Relaxed structures from a DFT study of the reaction C2H2(g) → C2H2* (addition to dangling bonds; one C atom bonds to each site) at two neighbouring top atoms (bare C and bare C) on otherwise H-covered 4H-SiC(000-1)

They can include metastable forms and reference structures, such as a clean host or a free molecule. Learned potentials proposed many of the starting structures, and made any amorphous part.

A slab (C50H24Si48, net moment 2 μB), relaxed in r2SCAN+rVV10 with the first 36 atoms held:
122
Lattice="10.6518 0 0 -5.3259 9.2247 0 0 0 27.5" pbc="T T F"
H 3.551 0 6
H 8.877 0 6
H 0.888 1.538 6
H 6.213 1.538 6
H -1.775 3.075 6
H 3.551 3.075 6
H 0.888 4.612 6
H 6.213 4.612 6
H -1.775 6.15 6
H 3.551 6.15 6
H -4.438 7.687 6
H 0.888 7.687 6
Si 3.551 0 7.49
Si 8.877 0 7.49
Si 0.888 1.538 7.49
Si 6.213 1.538 7.49
Si -1.775 3.075 7.49
Si 3.551 3.075 7.49
Si 0.888 4.612 7.49
Si 6.213 4.612 7.49
Si -1.775 6.15 7.49
Si 3.551 6.15 7.49
Si -4.438 7.687 7.49
Si 0.888 7.687 7.49
C 0 0 8.117
C 5.326 0 8.117
C 2.663 1.538 8.117
C 7.989 1.538 8.117
C 0 3.075 8.117
C 5.326 3.075 8.117
C -2.663 4.612 8.117
C 2.663 4.612 8.117
C 0 6.15 8.117
C 5.326 6.15 8.117
C -2.663 7.687 8.117
C 2.663 7.687 8.117
Si 0 -0.001 10.007
Si 5.325 0 10.008
Si 2.664 1.538 10.009
Si 7.99 1.538 10.007
Si 0 3.076 10.007
Si 5.325 3.075 10.008
Si -2.663 4.612 10.007
Si 2.663 4.612 10.008
Si 5.326 6.149 10.007
Si 0 6.15 10.007
Si -2.663 7.687 10.008
Si 2.663 7.688 10.007
C 3.55 -0.001 10.643
C 8.877 0 10.642
C 0.887 1.538 10.639
C 6.215 1.538 10.64
C -1.775 3.075 10.642
C 3.55 3.076 10.644
C 0.887 4.613 10.641
C 6.214 4.612 10.641
C -1.776 6.149 10.64
C 3.55 6.151 10.641
C 0.888 7.687 10.641
C 6.213 7.686 10.641
Si 8.877 0 12.527
Si 0.882 1.538 12.522
Si 6.221 1.537 12.523
Si -1.775 3.075 12.526
Si 3.55 3.08 12.532
Si 0.885 4.615 12.525
Si 6.217 4.614 12.525
Si -1.776 6.146 12.524
Si 3.55 6.153 12.525
Si 0.892 7.686 12.524
Si 6.21 7.684 12.524
Si -1.776 9.221 12.531
C 1.767 0 13.146
C 4.446 1.537 13.137
C 1.767 3.075 13.148
C 4.442 4.621 13.149
C -0.884 7.679 13.146
C 7.102 -0.001 13.156
C 9.762 1.538 13.157
C 7.102 3.076 13.157
C -0.889 4.612 13.156
C 1.777 6.149 13.156
C -3.549 6.151 13.156
C 4.437 7.688 13.157
Si 1.76 0.001 15.05
Si 9.76 1.538 15.048
Si 7.102 3.077 15.049
Si -0.889 4.612 15.048
Si 1.777 6.148 15.048
Si -3.547 6.152 15.049
Si -0.878 7.67 15.049
Si 4.437 7.689 15.049
Si 1.776 9.222 15.049
Si 4.454 1.54 15.057
Si 1.762 3.075 15.053
Si 4.446 4.627 15.054
C 3.55 3.079 15.491
C -1.776 9.221 15.486
C 8.876 0 15.644
C -1.776 3.075 15.644
C 0.885 4.615 15.647
C 6.218 4.615 15.647
C -1.775 6.146 15.647
C 3.55 6.155 15.648
C 0.892 7.685 15.646
C 6.212 7.686 15.647
C 0.882 1.537 15.65
C 6.222 1.537 15.651
H 8.876 0 16.745
H -1.775 3.076 16.745
H 0.882 4.62 16.747
H 6.222 4.616 16.747
H -1.77 6.149 16.747
H 3.548 6.158 16.749
H 0.888 7.68 16.746
H 6.212 7.683 16.748
H 0.877 1.536 16.75
H 6.228 1.537 16.751
H -1.518 8.881 17.843
C -1.233 8.324 18.712
C -0.903 7.673 19.664
H -0.615 7.103 20.514

A slab (C50H24Si48, net moment 2 μB), relaxed in r2SCAN+rVV10 with the first 36 atoms held:
122
Lattice="10.6518 0 0 -5.3259 9.2247 0 0 0 27.5" pbc="T T F"
H 3.551 0 6
H 8.877 0 6
H 0.888 1.538 6
H 6.213 1.538 6
H -1.775 3.075 6
H 3.551 3.075 6
H 0.888 4.612 6
H 6.213 4.612 6
H -1.775 6.15 6
H 3.551 6.15 6
H -4.438 7.687 6
H 0.888 7.687 6
Si 3.551 0 7.49
Si 8.877 0 7.49
Si 0.888 1.538 7.49
Si 6.213 1.538 7.49
Si -1.775 3.075 7.49
Si 3.551 3.075 7.49
Si 0.888 4.612 7.49
Si 6.213 4.612 7.49
Si -1.775 6.15 7.49
Si 3.551 6.15 7.49
Si -4.438 7.687 7.49
Si 0.888 7.687 7.49
C 0 0 8.117
C 5.326 0 8.117
C 2.663 1.538 8.117
C 7.989 1.538 8.117
C 0 3.075 8.117
C 5.326 3.075 8.117
C -2.663 4.612 8.117
C 2.663 4.612 8.117
C 0 6.15 8.117
C 5.326 6.15 8.117
C -2.663 7.687 8.117
C 2.663 7.687 8.117
Si 0 -0.001 10.007
Si 5.325 0 10.008
Si 2.664 1.537 10.009
Si 7.991 1.537 10.007
Si 0 3.075 10.007
Si 5.325 3.075 10.008
Si -2.663 4.612 10.007
Si 2.663 4.612 10.008
Si 5.326 6.149 10.007
Si 0 6.15 10.007
Si -2.663 7.687 10.008
Si 2.663 7.688 10.007
C 3.55 -0.001 10.644
C 8.877 0 10.642
C 0.887 1.538 10.64
C 6.216 1.537 10.639
C -1.775 3.075 10.642
C 3.55 3.076 10.643
C 0.887 4.613 10.641
C 6.214 4.612 10.641
C -1.776 6.149 10.641
C 3.55 6.15 10.641
C 0.889 7.687 10.641
C 6.213 7.686 10.641
Si 8.877 -0.001 12.526
Si 0.882 1.536 12.522
Si 6.222 1.538 12.521
Si -1.775 3.075 12.526
Si 3.55 3.079 12.53
Si 0.885 4.615 12.525
Si 6.218 4.614 12.525
Si -1.775 6.146 12.525
Si 3.55 6.154 12.525
Si 0.891 7.686 12.525
Si 6.211 7.685 12.525
Si -1.776 9.22 12.532
C 1.767 0 13.148
C 4.447 1.539 13.134
C 1.768 3.074 13.147
C 4.442 4.62 13.148
C -0.883 7.678 13.148
C 9.762 1.537 13.156
C 7.102 3.076 13.156
C -0.889 4.611 13.157
C 1.777 6.148 13.157
C -3.549 6.151 13.157
C 4.437 7.688 13.157
C 1.776 9.224 13.156
Si 4.455 1.533 15.05
Si 9.76 1.537 15.048
Si 7.102 3.075 15.049
Si -0.89 4.611 15.049
Si 1.777 6.148 15.049
Si -3.548 6.152 15.049
Si 4.438 7.688 15.049
Si 1.776 9.222 15.048
Si 1.763 0 15.053
Si 1.76 3.073 15.051
Si 4.446 4.626 15.052
Si -0.881 7.674 15.053
C 3.55 3.076 15.49
C -1.775 9.221 15.487
C 8.876 -0.001 15.644
C 6.221 1.537 15.649
C -1.776 3.074 15.644
C 0.885 4.614 15.647
C 6.218 4.614 15.647
C -1.776 6.145 15.649
C 3.55 6.153 15.648
C 0.892 7.685 15.647
C 6.211 7.685 15.648
C 0.881 1.537 15.651
H 8.876 0 16.745
H 6.219 1.532 16.75
H 8.876 3.073 16.745
H 0.882 4.615 16.748
H 6.221 4.614 16.748
H -1.776 6.147 16.749
H 3.55 6.156 16.749
H -4.438 7.688 16.748
H 0.891 7.689 16.747
H 0.873 1.531 16.751
H 3.381 2.036 17.778
C 3.449 1.369 18.61
C 3.537 0.616 19.539
H -1.711 9.169 20.359

A slab (C50H24Si48, net moment 2 μB), relaxed in r2SCAN+rVV10 with the first 36 atoms held:
122
Lattice="10.6518 0 0 -5.3259 9.2247 0 0 0 27.5" pbc="T T F"
H 3.551 0 6
H 8.877 0 6
H 0.888 1.538 6
H 6.213 1.538 6
H -1.775 3.075 6
H 3.551 3.075 6
H 0.888 4.612 6
H 6.213 4.612 6
H -1.775 6.15 6
H 3.551 6.15 6
H -4.438 7.687 6
H 0.888 7.687 6
Si 3.551 0 7.49
Si 8.877 0 7.49
Si 0.888 1.538 7.49
Si 6.213 1.538 7.49
Si -1.775 3.075 7.49
Si 3.551 3.075 7.49
Si 0.888 4.612 7.49
Si 6.213 4.612 7.49
Si -1.775 6.15 7.49
Si 3.551 6.15 7.49
Si -4.438 7.687 7.49
Si 0.888 7.687 7.49
C 0 0 8.117
C 5.326 0 8.117
C 2.663 1.538 8.117
C 7.989 1.538 8.117
C 0 3.075 8.117
C 5.326 3.075 8.117
C -2.663 4.612 8.117
C 2.663 4.612 8.117
C 0 6.15 8.117
C 5.326 6.15 8.117
C -2.663 7.687 8.117
C 2.663 7.687 8.117
Si 0 -0.001 10.007
Si 5.325 0 10.008
Si 2.664 1.537 10.009
Si 7.99 1.537 10.007
Si 0 3.075 10.007
Si 5.325 3.075 10.008
Si -2.663 4.612 10.007
Si 2.663 4.612 10.008
Si 5.326 6.149 10.007
Si 0 6.15 10.007
Si -2.663 7.688 10.008
Si 2.663 7.688 10.007
C 3.55 -0.001 10.644
C 8.876 0 10.642
C 0.886 1.537 10.639
C 6.215 1.537 10.64
C -1.775 3.075 10.642
C 3.55 3.076 10.644
C 0.887 4.613 10.641
C 6.214 4.612 10.641
C -1.776 6.149 10.641
C 3.55 6.151 10.641
C 0.888 7.687 10.641
C 6.213 7.686 10.641
Si 8.876 0 12.526
Si 0.882 1.537 12.522
Si 6.219 1.537 12.523
Si -1.776 3.074 12.526
Si 3.55 3.078 12.532
Si 0.885 4.614 12.524
Si 6.217 4.614 12.524
Si -1.776 6.146 12.524
Si 3.55 6.154 12.524
Si 0.891 7.686 12.525
Si 6.211 7.686 12.524
Si -1.776 9.222 12.533
C 1.767 0 13.148
C 4.447 1.538 13.14
C 1.767 3.075 13.147
C 4.443 4.621 13.147
C -0.883 7.678 13.148
C 9.761 1.537 13.156
C 7.102 3.076 13.156
C -0.889 4.611 13.156
C 1.776 6.148 13.157
C -3.549 6.151 13.157
C 4.437 7.688 13.156
C 1.776 9.224 13.157
Si 7.101 0 15.049
Si 9.761 1.537 15.048
Si 7.101 3.075 15.048
Si -0.89 4.61 15.047
Si 1.777 6.147 15.048
Si -3.549 6.152 15.048
Si 4.437 7.69 15.047
Si 1.763 0.002 15.053
Si 4.45 1.536 15.06
Si 1.761 3.072 15.051
Si 4.446 4.626 15.05
Si -0.881 7.674 15.052
C 3.55 3.08 15.486
C -1.776 9.219 15.491
C 8.875 0 15.644
C 8.875 3.075 15.644
C 0.885 4.614 15.647
C 6.218 4.614 15.647
C -1.776 6.145 15.648
C 3.55 6.154 15.648
C 0.892 7.685 15.647
C 6.211 7.686 15.647
C 0.88 1.537 15.65
C 6.22 1.538 15.652
H 8.876 0.001 16.745
H 0.888 1.536 16.75
H 8.876 3.073 16.745
H 0.878 4.614 16.748
H 6.221 4.613 16.748
H -1.776 6.139 16.749
H 3.55 6.162 16.749
H 0.895 7.686 16.748
H 6.206 7.686 16.748
H 6.218 1.537 16.752
H 3.395 3.223 18.459
C 3.411 2.166 18.574
C 3.429 0.972 18.678
H -1.88 9.136 18.754
